Relaxed structures from a DFT study of the reaction Si-CH3 + H2 → Si-H + CH4 of one molecule with one Si-CH3 bond in organosilicate glass (SiCOH) with one methyl group to three Si (modelled as Si30C10O55H30)

They can include metastable forms, forms that only their symmetry keeps from distorting, and reference structures, such as a clean host or a free molecule. Many lattices were held, and may come from another functional. Learned potentials proposed many of the starting structures, and made any amorphous part.

A cell of the film with the gas or its products, at a minimum along the reaction's path (10 C, 32 H, 55 O and 30 Si atoms), relaxed in r2SCAN+rVV10:
127
Lattice="11.9381 -0.1924 -0.2767 -0.1928 12.2302 -0.2485 -0.2786 -0.251 11.684" pbc="T T T"
C 9.178 10.107 -0.254
O 5.847 3.131 0.049
O 3.381 4.163 0.009
O 2.469 6.648 0.014
H 9.542 9.112 0.013
O 2.948 9.264 -0.002
O 1.196 11.2 -0.022
O 0.8 4.626 0.066
H 0.094 1.675 0.23
Si 7.415 10.343 0.191
Si 4.272 2.843 0.309
H 9.781 10.831 0.296
Si 2.242 5.149 0.616
O 10.356 5.204 0.622
O 4.858 7.503 0.646
O 7.747 4.834 0.712
O 7.276 11.753 1.007
C 0.608 1.541 1.185
H 1.525 2.133 1.156
O 6.84 9.187 1.183
Si 0.805 12.021 1.316
H 9.47 2.298 1.512
H 11.433 7.882 1.518
Si 9.121 4.742 1.577
O 11.471 11.064 1.721
Si 5.792 8.122 1.791
O 4.127 2.522 1.914
H -0.022 1.96 1.976
H 1.17 8.549 2.133
C 9.418 3.073 2.284
O 2.008 11.953 2.433
C 2.274 5.173 2.456
O 6.599 6.916 2.469
Si 6.781 -0.066 2.646
O 6.47 1.508 2.609
C 0.162 8.485 2.561
O 5.182 11.374 2.613
H 10.359 3.062 2.845
H 3.254 5.499 2.824
O 8.964 5.817 2.797
H 2.079 4.176 2.864
H 1.519 5.859 2.851
O 4.828 8.792 2.912
Si 11.528 9.932 2.894
H 8.613 2.797 2.971
Si 5.217 2.401 3.091
H 0.202 7.777 3.397
O 5.838 3.844 3.487
Si 7.757 6.603 3.537
O 10.03 9.847 3.497
Si 4.756 10.21 3.668
O 7.534 11.825 3.677
Si 2.021 11.479 3.99
O 8.318 7.964 4.168
O 3.276 10.482 4.222
O 0.637 10.701 4.302
O 4.55 1.757 4.416
O 7.106 5.746 4.747
Si 9.31 9.098 4.726
Si 6.245 4.405 4.949
O 5.827 10.233 4.893
H 10.213 5.353 5.094
Si 7.187 11.106 5.092
O 2.367 0.532 5.225
O 8.418 10.173 5.543
Si 3.638 1.404 5.702
O 7.189 3.299 5.717
O 10.441 8.466 5.669
O 4.863 4.691 5.755
C 10.168 5.643 6.149
O 3.164 2.77 6.429
H 9.114 5.734 6.434
O 0.712 7.268 6.353
O 7.123 -0.031 6.498
Si 11.056 7.214 6.478
O 4.515 0.515 6.733
H 10.601 4.827 6.74
O 2.403 5.259 6.712
Si 3.675 4.264 6.782
Si 7.373 3.163 7.329
Si 1.895 6.687 7.294
O 3.182 7.683 7.342
Si 5.95 0.512 7.475
O 6.34 2.028 7.87
O 8.854 2.852 7.907
O 6.933 4.605 7.901
O 10.975 7.602 8.061
O 5.517 6.711 8.214
O 4.309 4.355 8.28
O 5.023 9.29 8.341
Si 4.37 7.828 8.438
H 2.259 9.772 8.381
H 7.45 10.009 8.38
O 5.684 11.816 8.547
Si 5.656 5.178 8.7
O 1.266 6.558 8.798
H 1.349 11.208 8.834
Si 6.129 10.302 8.954
C 2.121 10.508 9.177
H 8.267 6.188 9.302
H 3.049 11.074 9.279
H 8.742 0.24 9.374
H 10.477 0.572 9.399
Si 9.135 2.635 9.523
Si 0.014 7.316 9.541
H 8.866 7.84 9.488
C 9.516 0.866 9.832
H 3.704 1.404 9.902
C 8.247 7.069 9.945
O 3.744 7.514 9.877
O 10.342 3.603 10.017
H 7.22 7.421 10.055
O 11.174 6.098 10.222
O 7.768 3.053 10.302
O 5.933 5.005 10.276
O 0.432 8.612 10.405
H 9.084 9.997 10.361
O 6.158 10.171 10.566
Si 1.537 9.764 10.756
H 9.534 0.642 10.903
H 8.643 6.811 10.928
H 2.434 0.921 11.034
C 3.494 1.171 10.952
Si 11.008 4.702 11.005
H 4.083 0.287 11.222
Si 6.691 3.883 11.178
Si 3.293 7.538 11.415

A cell of the film after the reaction, with the volatile product taken out (9 C, 28 H, 55 O and 30 Si atoms), relaxed in r2SCAN+rVV10:
122
Lattice="11.9381 -0.1924 -0.2767 -0.1928 12.2302 -0.2485 -0.2786 -0.251 11.684" pbc="T T T"
C 9.048 9.729 -0.338
O 2.916 9.258 -0.076
O 1.166 11.194 -0.063
O 5.824 3.162 -0.049
O 3.372 4.19 0.01
O 2.39 6.651 -0.013
O 0.783 4.602 0.056
H 0.007 1.653 0.2
Si 7.397 10.286 0.228
Si 4.268 2.869 0.29
H 9.682 9.479 0.516
Si 2.21 5.153 0.609
O 10.336 5.173 0.59
O 7.735 4.791 0.741
O 4.723 7.468 0.765
H 1.434 2.132 1.119
O 7.464 11.661 1.112
C 0.529 1.521 1.151
O 6.719 9.16 1.179
Si 0.762 12.008 1.275
H 9.457 2.313 1.645
Si 9.122 4.757 1.587
H 11.835 1.731 1.671
H 11.44 7.816 1.713
O 11.453 11.017 1.683
O 4.188 2.562 1.902
Si 5.71 8.104 1.852
H 1.172 8.561 2.206
C 9.441 3.129 2.377
C 2.24 5.183 2.448
O 1.982 11.987 2.38
O 6.522 1.492 2.537
O 6.556 6.908 2.502
O 5.265 11.36 2.605
Si 6.868 -0.073 2.674
O 8.98 5.9 2.744
C 0.19 8.494 2.69
H 3.204 5.551 2.818
H 1.455 5.837 2.842
H 10.405 3.142 2.897
H 2.087 4.179 2.857
Si 11.536 9.968 2.929
O 4.809 8.802 3.006
Si 5.297 2.411 3.057
H 8.666 2.893 3.112
O 5.933 3.846 3.463
Si 7.77 6.642 3.521
O 10.04 9.91 3.541
H 0.302 7.851 3.571
Si 4.777 10.255 3.696
O 7.553 11.901 3.769
Si 2.029 11.569 3.953
O 8.302 8.026 4.131
O 3.291 10.586 4.203
O 0.644 10.807 4.301
O 4.64 1.776 4.394
O 7.191 5.752 4.743
Si 9.307 9.124 4.739
Si 6.305 4.424 4.928
O 5.826 10.294 4.939
H 10.368 5.361 4.968
O 2.398 0.643 5.16
Si 7.198 11.143 5.161
O 8.418 10.18 5.586
Si 3.694 1.462 5.668
O 7.216 3.308 5.715
O 4.918 4.754 5.709
O 10.436 8.445 5.651
C 10.29 5.601 6.033
H 9.228 5.629 6.299
O 3.256 2.833 6.411
Si 11.089 7.2 6.443
O 0.765 7.332 6.369
O 7.146 -0.017 6.591
H 10.751 4.783 6.599
O 4.531 0.547 6.711
O 2.449 5.302 6.703
Si 3.746 4.335 6.76
Si 7.395 3.189 7.327
Si 1.933 6.718 7.314
O 3.234 7.692 7.402
Si 5.939 0.563 7.505
O 6.32 2.092 7.872
O 8.863 2.82 7.899
O 7.016 4.66 7.88
O 10.938 7.541 8.031
O 5.638 6.817 8.24
O 4.395 4.471 8.25
H 2.223 9.771 8.33
Si 4.417 7.852 8.501
O 4.973 9.356 8.46
H 7.398 10.08 8.459
O 5.626 11.894 8.592
Si 5.757 5.266 8.685
O 1.268 6.568 8.801
H 1.229 11.156 8.768
Si 6.08 10.393 9.032
C 2.037 10.503 9.12
H 2.933 11.12 9.224
H 8.717 0.208 9.353
H 10.455 0.518 9.416
Si 9.141 2.6 9.513
Si -0.021 7.292 9.523
C 9.489 0.824 9.828
H 3.647 1.388 9.914
O 3.82 7.427 9.927
O 10.362 3.549 10
O 11.132 6.066 10.191
O 7.789 3.051 10.296
O 6.05 5.083 10.259
O 0.371 8.601 10.38
O 6.123 10.311 10.646
H 8.674 8.583 10.72
Si 1.484 9.754 10.706
H 9.293 10.241 10.762
H 9.481 0.604 10.901
C 3.449 1.183 10.972
Si 10.994 4.67 10.982
H 2.388 0.952 11.076
Si 6.713 3.897 11.156
H 4.027 0.295 11.252
Si 3.248 7.516 11.423

A cell of the film after the reaction, with the volatile product taken out (9 C, 28 H, 55 O and 30 Si atoms), relaxed in r2SCAN+rVV10:
122
Lattice="11.9381 -0.1924 -0.2767 -0.1928 12.2302 -0.2485 -0.2786 -0.251 11.684" pbc="T T T"
C 9.061 9.71 -0.263
Si 3.539 7.74 -0.171
O 5.836 3.127 0.045
O 2.934 9.234 0.013
O 1.187 11.174 0.017
O 3.388 4.172 0.103
O 0.795 4.579 0.122
O 2.403 6.629 0.096
H 0.018 1.628 0.293
Si 7.41 10.257 0.312
Si 4.275 2.842 0.372
H 9.708 9.484 0.588
Si 2.216 5.125 0.698
O 10.349 5.143 0.674
O 7.748 4.76 0.824
O 4.751 7.446 0.838
C 0.541 1.493 1.242
H 1.447 2.102 1.212
O 7.474 11.635 1.193
O 6.749 9.129 1.273
Si 0.776 11.978 1.359
H 9.46 2.278 1.725
Si 9.134 4.724 1.67
H 11.849 1.7 1.765
H 11.439 7.783 1.779
O 11.467 10.977 1.76
Si 5.731 8.074 1.935
O 4.189 2.519 1.981
H 1.176 8.507 2.291
C 9.452 3.094 2.456
C 2.221 5.126 2.538
O 1.994 11.955 2.466
O 6.529 1.462 2.621
O 6.569 6.875 2.588
O 5.276 11.328 2.686
Si 6.877 -0.103 2.756
O 8.991 5.864 2.83
C 0.188 8.45 2.765
H 2.003 4.125 2.926
H 3.198 5.429 2.93
H 1.468 5.816 2.933
H 10.419 3.102 2.972
Si 11.544 9.927 3.005
Si 5.297 2.374 3.139
O 4.823 8.769 3.084
H 8.68 2.861 3.195
O 5.925 3.812 3.548
Si 7.781 6.605 3.608
H 0.282 7.803 3.644
O 10.047 9.872 3.615
Si 4.789 10.222 3.776
O 7.562 11.872 3.852
Si 2.038 11.529 4.036
O 8.315 7.985 4.225
O 3.302 10.548 4.284
O 0.655 10.761 4.378
O 4.64 1.734 4.473
O 7.197 5.711 4.826
Si 9.319 9.092 4.82
Si 6.306 4.388 5.012
O 5.838 10.26 5.019
H 10.366 5.332 5.071
O 2.403 0.599 5.249
Si 7.208 11.112 5.242
O 10.453 8.423 5.734
O 8.43 10.15 5.665
Si 3.699 1.422 5.752
O 7.213 3.268 5.798
O 4.92 4.72 5.796
C 10.288 5.579 6.134
H 9.226 5.613 6.399
O 3.261 2.795 6.492
Si 11.098 7.177 6.532
O 0.772 7.294 6.454
O 7.154 -0.053 6.676
H 10.746 4.763 6.705
O 4.538 0.509 6.794
Si 3.749 4.296 6.847
O 2.452 5.263 6.794
Si 7.397 3.151 7.411
Si 1.938 6.681 7.401
O 3.239 7.655 7.485
Si 5.946 0.524 7.59
O 6.325 2.053 7.959
O 8.866 2.785 7.98
O 7.018 4.622 7.964
O 10.952 7.529 8.118
O 4.399 4.425 8.338
O 5.638 6.775 8.329
H 2.252 9.736 8.419
O 4.982 9.315 8.546
H 7.406 10.044 8.55
Si 4.42 7.814 8.587
O 5.631 11.855 8.676
Si 5.759 5.224 8.771
H 1.246 11.116 8.843
O 1.272 6.535 8.888
Si 6.086 10.354 9.12
C 2.058 10.472 9.203
H 2.948 11.096 9.307
H 8.742 0.18 9.437
H 10.478 0.499 9.494
Si 9.151 2.573 9.594
Si -0.01 7.271 9.61
C 9.511 0.8 9.91
H 3.636 1.414 9.973
O 3.813 7.393 10.01
O 10.366 3.534 10.073
O 6.054 5.042 10.345
O 11.137 6.051 10.279
O 7.798 3.014 10.382
O 0.391 8.576 10.469
O 6.126 10.271 10.734
H 8.692 8.553 10.811
Si 1.505 9.729 10.792
H 9.289 10.219 10.818
H 9.507 0.58 10.983
C 3.45 1.178 11.028
H 2.39 0.94 11.135
Si 11.002 4.648 11.06
Si 6.723 3.86 11.243
H 4.035 0.286 11.277

A cell of the film after the gas was taken out (10 C, 30 H, 55 O and 30 Si atoms), relaxed in r2SCAN+rVV10:
125
Lattice="11.9381 -0.1924 -0.2767 -0.1928 12.2302 -0.2485 -0.2786 -0.251 11.684" pbc="T T T"
Si 3.579 7.624 -0.223
C 9.148 9.677 -0.244
O 3.035 9.148 -0.11
O 5.83 3.052 -0.013
O 1.311 11.096 -0.034
O 3.384 4.11 0.054
O 0.794 4.525 0.09
O 2.42 6.573 0.162
Si 7.446 10.175 0.219
H 0.097 1.52 0.281
Si 4.267 2.773 0.308
H 9.781 9.689 0.645
Si 2.215 5.043 0.69
O 10.345 5.049 0.667
O 4.84 7.37 0.736
O 7.747 4.656 0.806
O 7.431 11.601 1.024
C 0.619 1.382 1.231
H 1.515 2.006 1.213
O 6.821 9.065 1.23
Si 0.881 11.868 1.32
H 9.483 2.158 1.636
H 11.714 7.651 1.574
Si 9.133 4.6 1.654
O 11.582 10.832 1.692
O 4.164 2.443 1.916
Si 5.797 7.993 1.857
H -0.022 1.759 2.033
H 1.422 8.396 2.213
C 9.457 2.95 2.393
O 2.08 11.838 2.447
O 6.5 1.402 2.525
C 2.215 4.977 2.529
O 6.621 6.793 2.524
Si 6.874 -0.158 2.615
C 0.408 8.303 2.619
O 5.296 11.248 2.596
H 10.417 2.952 2.92
H 2.086 3.95 2.885
H 3.161 5.355 2.935
H 1.404 5.587 2.939
O 8.988 5.703 2.85
Si 11.682 9.733 2.892
O 4.87 8.68 2.997
Si 5.266 2.287 3.079
H 8.678 2.687 3.115
O 10.167 9.579 3.435
O 5.886 3.718 3.519
H 0.459 7.626 3.48
Si 7.781 6.486 3.591
Si 4.863 10.129 3.695
O 7.625 11.825 3.667
Si 2.106 11.382 4.011
O 8.336 7.85 4.229
O 3.393 10.432 4.262
O 0.734 10.577 4.315
O 4.615 1.62 4.403
Si 9.404 8.956 4.704
O 7.134 5.621 4.798
O 5.971 10.17 4.89
Si 6.271 4.279 4.988
Si 7.326 11.062 5.064
H 10.198 5.206 5.152
O 2.436 0.434 5.252
O 8.588 10.141 5.44
Si 3.742 1.264 5.72
O 10.491 8.321 5.695
O 7.2 3.163 5.759
O 4.889 4.584 5.791
C 10.144 5.508 6.203
O 0.72 7.067 6.426
O 7.276 -0.113 6.507
O 3.304 2.609 6.508
H 9.09 5.623 6.474
Si 11.062 7.061 6.527
O 4.643 0.342 6.701
H 10.553 4.691 6.809
O 2.413 5.052 6.817
Si 3.742 4.127 6.855
H 7.427 8.983 7.253
Si 7.408 3.029 7.37
Si 1.887 6.482 7.386
O 3.179 7.47 7.434
Si 6.062 0.354 7.479
O 6.389 1.88 7.918
O 8.889 2.707 7.941
O 7.003 4.49 7.929
O 10.961 7.472 8.106
H 8.508 9.989 8.225
O 4.402 4.276 8.339
O 5.609 6.645 8.255
C 7.64 9.327 8.268
H 2.228 9.663 8.309
Si 4.357 7.643 8.536
O 4.848 9.166 8.545
O 5.812 11.601 8.504
Si 5.754 5.106 8.738
H 7.917 8.44 8.847
H 1.213 11.026 8.78
O 1.225 6.38 8.88
Si 6.125 10.073 8.996
C 2.053 10.396 9.1
H 2.937 11.033 9.168
H 10.491 0.433 9.433
H 8.746 0.127 9.471
Si 9.169 2.512 9.559
Si -0.011 7.192 9.598
C 9.547 0.746 9.891
H 3.666 1.365 9.896
O 3.769 7.142 9.944
O 10.367 3.498 10.031
O 7.81 2.934 10.348
O 6.083 4.971 10.311
O 11.111 6.02 10.301
O 0.45 8.494 10.432
O 6.185 10.09 10.618
Si 1.578 9.647 10.711
H 9.326 10.096 10.705
C 3.451 1.12 10.943
H 9.593 0.541 10.966
H 2.388 0.887 11.021
Si 10.996 4.593 11.046
H 8.88 8.412 11.027
H 4.024 0.22 11.198
Si 6.732 3.778 11.209

A cell of the film with the gas or its products, at a minimum along the reaction's path (10 C, 32 H, 55 O and 30 Si atoms), relaxed in r2SCAN+rVV10:
127
Lattice="11.9512 -0.0943 0.067 -0.0942 12.1278 0.0674 0.0664 0.0679 11.9111" pbc="T T T"
Si 2.769 2.343 0.19
O 2.616 5.847 0.169
Si 9.616 11.745 0.278
O 3.004 10.639 0.393
C 7.902 11.151 0.549
O 8.848 3.554 0.65
Si 8.399 5.123 0.682
O 3.48 1.055 0.873
O 9.744 6.045 0.855
H 7.908 10.116 0.909
O 1.809 2.999 1.291
O 0.346 6.839 1.265
H 7.371 11.769 1.278
O 11.546 4.271 1.498
Si 2.764 11.779 1.517
O 10.538 11.495 1.608
O 1.165 12.006 1.685
Si 11.056 5.783 1.758
H 6.313 4.847 1.928
Si 0.463 3.217 2.126
C 7.239 5.414 2.076
H 6.98 6.475 2.139
O 11.539 1.779 2.158
Si 11.788 0.195 2.301
H 4.483 2.284 2.89
H 7.679 5.11 3.032
H 4.539 10.957 3.023
H 9.748 8.589 3.063
C 3.471 11.179 3.099
H 5.45 0.859 3.297
O 10.645 5.957 3.312
H 2.955 10.241 3.337
H 6.166 2.471 3.393
H 11.481 8.478 3.404
H 8.712 11.001 3.363
H 10.66 10.024 3.545
C 5.248 1.895 3.569
O 0.869 3.612 3.632
C 10.547 8.958 3.715
H 5.353 6.283 3.786
H 8.156 0.408 3.891
H 3.305 11.867 3.932
O 11.665 12.005 3.95
H 7.091 11.061 4.069
C 8.111 11.458 4.15
O 2.679 5.131 4.75
C 5.149 6.505 4.837
Si 10.556 5.682 4.905
H 4.642 7.474 4.88
Si 1.266 4.388 4.987
O 10.791 2.039 5.151
O 9.617 4.395 5.231
Si 11.42 0.548 5.312
Si 4.799 2.15 5.331
O 0.107 5.453 5.366
H 6.108 6.593 5.359
Si 10.203 8.6 5.481
O 4.831 3.761 5.555
Si 4.091 5.203 5.568
O 9.932 6.986 5.636
O 3.33 1.562 5.764
Si 8.758 11.11 5.844
O 8.314 2.221 5.978
Si 9.748 2.963 5.982
O 0.843 0.738 6.085
O 8.933 9.489 6.05
O 10.241 11.746 6.112
O 1.42 3.329 6.202
O 5.858 1.382 6.291
H 4.415 9.292 6.312
O 11.516 8.975 6.365
Si 1.942 1.833 6.545
Si 7.349 1.279 6.892
O 7.753 11.851 6.906
O 3.736 5.532 7.114
H 4.319 10.838 7.167
C 4.467 9.76 7.3
O 10.279 3.136 7.496
H 5.476 9.605 7.694
Si 0.096 9.176 7.809
O 1.709 9.246 7.776
H 4.609 3.373 7.951
H 5.897 6.408 8.05
O 1.328 6.025 8.101
O 2.109 1.698 8.155
H 4.115 2.865 8.163
H 7.653 6.247 8.257
O 7.391 1.839 8.391
Si 2.918 6.014 8.396
Si 3.193 9.079 8.427
O 11.444 10.388 8.606
O 11.531 7.809 8.736
C 6.714 6.492 8.768
O 3.416 7.503 8.784
Si 10.738 3.678 8.943
O 10.818 5.293 8.911
Si 0.078 6.426 9.061
H 6.78 7.534 9.097
O 0.268 3.237 9.255
H 4.268 1.295 9.411
Si 1.134 1.891 9.443
O 0.098 0.667 9.547
H 5.533 0.08 9.556
O 3.188 5.02 9.64
Si 6.574 2.232 9.748
O 6.291 3.837 9.722
C 5.185 1.046 9.944
O 3.252 9.853 9.857
Si 11.646 11.152 10.008
O 9.686 3.22 10.059
Si 6.502 5.38 10.212
O 0.56 6.419 10.605
O 2.025 1.957 10.78
O 0.914 10.612 10.779
O 10.313 11.039 10.906
H 4.955 0.895 11
O 7.573 1.971 11.005
Si 3.741 5.084 11.164
O 7.808 5.551 11.159
O 5.204 5.766 11.15
Si 2.299 9.888 11.159
Si 9.039 2.536 11.371
H 7.408 11.249 11.521
O 3.902 3.562 11.714
O 1.974 8.403 11.692
O 9.915 1.281 11.845
Si 1.411 6.914 11.888

A cell of the film with the gas or its products, at a minimum along the reaction's path (10 C, 32 H, 55 O and 30 Si atoms), relaxed in r2SCAN+rVV10:
127
Lattice="11.9512 -0.0943 0.067 -0.0942 12.1278 0.0674 0.0664 0.0679 11.9111" pbc="T T T"
Si 2.849 2.455 0.129
O 2.615 5.914 0.14
O 9.153 1.202 0.205
O 2.924 10.806 0.313
Si 9.494 11.77 0.322
O 8.701 3.756 0.521
Si 8.357 5.35 0.541
C 8.092 10.631 0.647
O 3.543 1.175 0.829
O 9.753 6.182 0.76
H 8.463 9.693 1.074
O 1.796 3.093 1.161
O 0.355 6.897 1.306
H 7.36 11.06 1.337
O 11.508 4.352 1.385
O 10.611 11.618 1.507
Si 2.817 11.912 1.486
O 1.336 0.025 1.725
Si 11.022 5.856 1.703
H 6.252 5.146 1.758
C 7.187 5.696 1.914
Si 0.464 3.324 2.013
H 6.947 6.762 1.978
O 11.537 1.887 2.07
Si 11.806 0.313 2.276
H 4.756 11.189 2.818
H 4.335 2.906 2.945
H 7.616 5.382 2.872
H 5.255 1.399 3.011
H 9.705 8.661 3.003
C 3.679 11.289 2.98
O 10.548 5.974 3.245
H 3.283 10.292 3.206
H 8.653 11.148 3.332
H 6.043 2.928 3.407
H 11.429 8.572 3.387
C 5.107 2.362 3.501
O 0.873 3.751 3.511
H 10.59 10.114 3.49
C 10.484 9.047 3.67
O 11.674 0.004 3.854
H 8.152 0.576 3.866
H 5.487 6.037 3.869
H 3.506 11.921 3.856
H 7.024 11.27 4.011
C 8.057 11.623 4.113
O 2.68 5.191 4.751
H 4.823 7.397 4.774
Si 1.235 4.482 4.904
Si 10.499 5.751 4.85
C 5.239 6.39 4.873
O 10.715 2.118 5.172
Si 11.345 0.626 5.306
Si 4.693 2.261 5.287
O 9.581 4.474 5.253
O 0.075 5.557 5.271
H 6.168 6.455 5.449
Si 10.083 8.681 5.423
O 9.844 7.059 5.549
O 3.23 1.586 5.59
Si 4.04 5.257 5.662
Si 8.675 11.208 5.803
O 4.669 3.774 5.883
O 8.233 2.33 5.99
Si 9.681 3.045 6.012
O 8.798 9.574 5.954
O 0.761 0.805 6.098
O 5.787 1.369 6.087
O 1.341 3.387 6.09
O 10.175 11.798 6.089
H 4.237 9.036 6.376
O 11.338 9.051 6.38
Si 1.897 1.907 6.451
Si 7.225 1.354 6.819
O 7.691 11.947 6.887
H 4.067 10.686 6.992
O 3.622 5.776 7.131
C 4.261 9.648 7.284
O 10.201 3.207 7.532
H 5.268 9.597 7.705
O 1.519 9.147 7.751
Si 11.86 9.036 7.894
O 2.206 1.857 8.04
H 5.799 7.068 8.091
O 1.198 5.957 8.18
O 7.105 1.93 8.31
H 7.564 7.049 8.282
Si 2.789 6.054 8.461
Si 2.977 9.075 8.459
O 11.317 7.709 8.661
O 11.317 10.316 8.712
C 6.612 7.121 8.819
Si 10.682 3.583 9.028
O 3.189 7.538 8.976
O 0.223 3.126 9.245
O 10.748 5.196 9.181
Si 11.912 6.314 9.205
O 6.424 4.331 9.292
H 6.576 8.1 9.307
H 5.1 11.7 9.271
Si 1.27 1.905 9.365
O 0.431 0.541 9.46
Si 6.373 2.719 9.523
H 6.842 11.394 9.512
H 4.988 2.261 9.625
O 3.171 5.006 9.632
O 2.951 9.977 9.806
Si 11.61 11.188 10.034
C 5.858 11.378 9.986
O 9.657 2.95 10.091
Si 6.504 5.775 10.058
H 5.615 10.369 10.322
O 0.533 6.611 10.637
O 2.19 2.071 10.672
O 10.226 11.458 10.801
H 5.85 12.05 10.847
O 7.203 2.379 10.876
O 7.819 5.84 11.01
O 0.649 10.5 10.98
Si 3.762 5.182 11.136
O 5.196 5.921 11.051
Si 2.154 9.96 11.21
Si 8.729 2.605 11.375
H 7.645 10.462 11.624
O 3.995 3.694 11.746
O 2.042 8.48 11.828
Si 1.421 7.005 11.927

A cell of the film after the reaction, with the volatile product taken out (9 C, 28 H, 55 O and 30 Si atoms), relaxed in r2SCAN+rVV10:
122
Lattice="11.9512 -0.0943 0.067 -0.0942 12.1278 0.0674 0.0664 0.0679 11.9111" pbc="T T T"
Si 2.81 2.445 0.147
O 2.628 5.931 0.132
Si 9.497 11.791 0.273
O 2.969 10.736 0.365
O 8.734 3.729 0.529
Si 8.375 5.32 0.562
C 7.877 10.981 0.558
O 3.503 1.145 0.813
O 9.763 6.165 0.779
H 7.998 9.929 0.837
O 1.813 3.092 1.226
O 0.365 6.9 1.284
H 7.295 11.485 1.334
O 11.522 4.346 1.431
O 10.526 11.596 1.532
Si 2.774 11.888 1.483
Si 11.043 5.858 1.715
O 1.176 12.106 1.689
H 6.275 5.099 1.782
C 7.209 5.648 1.941
Si 0.458 3.298 2.05
H 6.967 6.712 2.015
O 11.526 1.865 2.062
Si 11.771 0.285 2.245
H 7.641 5.327 2.896
H 4.635 11.205 2.945
H 5.178 1.349 3.041
H 4.223 2.836 3.002
H 9.71 8.669 3.035
C 3.551 11.318 3.045
O 10.59 6.004 3.261
H 3.135 10.331 3.278
H 8.611 11.056 3.344
H 5.947 2.897 3.394
H 11.439 8.559 3.392
C 5.029 2.311 3.53
H 10.615 10.105 3.538
O 0.854 3.684 3.563
C 10.501 9.036 3.698
O 11.706 -0.022 3.829
H 5.487 5.983 3.835
H 8.082 0.474 3.876
H 3.337 11.976 3.891
H 6.993 11.142 4.059
C 8.019 11.522 4.134
H 4.803 7.347 4.718
O 2.689 5.128 4.761
C 5.239 6.349 4.833
Si 1.24 4.433 4.938
Si 10.524 5.735 4.858
O 10.711 2.086 5.132
O 9.585 4.452 5.201
Si 11.352 0.6 5.276
Si 4.69 2.222 5.333
O 0.088 5.517 5.296
H 6.169 6.441 5.403
Si 10.137 8.657 5.457
O 9.893 7.036 5.589
O 3.244 1.548 5.706
Si 4.058 5.22 5.656
Si 8.687 11.156 5.816
O 4.694 3.744 5.905
O 8.25 2.307 6.011
Si 9.695 3.029 5.974
O 8.848 9.532 6.011
O 10.183 11.769 6.05
O 0.756 0.778 6.084
O 5.816 1.335 6.092
O 1.348 3.357 6.14
O 11.421 9.036 6.374
H 4.414 9.061 6.397
Si 1.875 1.868 6.507
Si 7.249 1.317 6.832
O 7.719 11.913 6.901
H 4.194 10.717 6.985
O 3.662 5.773 7.118
C 4.391 9.685 7.296
O 10.26 3.225 7.472
O 1.627 9.251 7.744
Si 0.014 9.213 7.813
H 5.383 9.655 7.754
O 2.098 1.797 8.108
O 1.239 6.035 8.137
H 5.812 6.957 8.079
O 7.115 1.864 8.333
H 7.578 6.901 8.255
Si 2.828 6.087 8.438
Si 3.086 9.117 8.45
O 11.41 10.436 8.629
O 11.441 7.839 8.73
C 6.633 7.007 8.798
O 3.255 7.566 8.939
Si 10.684 3.702 8.953
O 10.742 5.321 9.014
Si 0.001 6.471 9.099
O 0.219 3.274 9.26
H 6.625 7.998 9.263
Si 1.155 1.968 9.418
O 6.417 4.234 9.367
O 0.164 0.711 9.561
Si 6.407 2.62 9.58
O 3.174 5.034 9.616
H 5.042 2.113 9.724
O 3.111 9.989 9.82
O 9.603 3.149 9.999
Si 11.602 11.226 10.02
Si 6.512 5.704 10.08
O 0.529 6.519 10.627
O 2.089 2.082 10.718
O 10.22 11.216 10.843
O 7.289 2.275 10.901
O 0.784 10.629 10.869
O 7.824 5.803 11.034
Si 3.756 5.173 11.127
O 5.204 5.885 11.066
Si 2.225 9.974 11.17
Si 8.816 2.639 11.317
H 7.366 11.086 11.539
O 3.956 3.673 11.722
O 1.982 8.482 11.72
O 9.516 1.332 11.915
Si 1.415 6.994 11.893
